Relaxed point defects in MgNi3B2 (P6222)

Each is one defect in a periodic cell, named by the atoms that it adds and removes. Nearby atoms may have rearranged, and its site needn't be the most stable one. Unless it was free, the lattice is the bulk crystal's, which may come from another functional.

One interstitial H atom (B6HMg3Ni9), relaxed in r2SCAN with the lattice free:
19
Lattice="4.8615 0.0065 0.0049 2.4252 -4.2139 0.0079 -0.0088 0.0112 -8.7441" pbc="T T T"
Ni 3.627 -2.128 -7.677
Ni 6.056 -2.116 -7.322
Ni 2.414 -0.019 -6.987
Mg 7.206 -4.168 -5.93
B 4.47 -2.581 -5.878
B 2.833 -1.652 -5.868
Ni 6.053 -2.082 -4.737
H 0.987 -0.526 -4.489
Ni 4.865 -4.183 -4.414
Ni 3.633 -2.11 -4.04
B 5.234 -2.614 -2.918
B 2.072 -1.727 -2.883
Mg 4.818 -0.01 -2.903
Ni 2.426 -0.044 -1.846
Ni 3.638 -2.152 -1.484
Ni 6.062 -2.139 -1.115
B 4.845 -3.3 -0.035
B 2.414 -0.986 -0.036
Mg 4.853 -0.031 -0.043
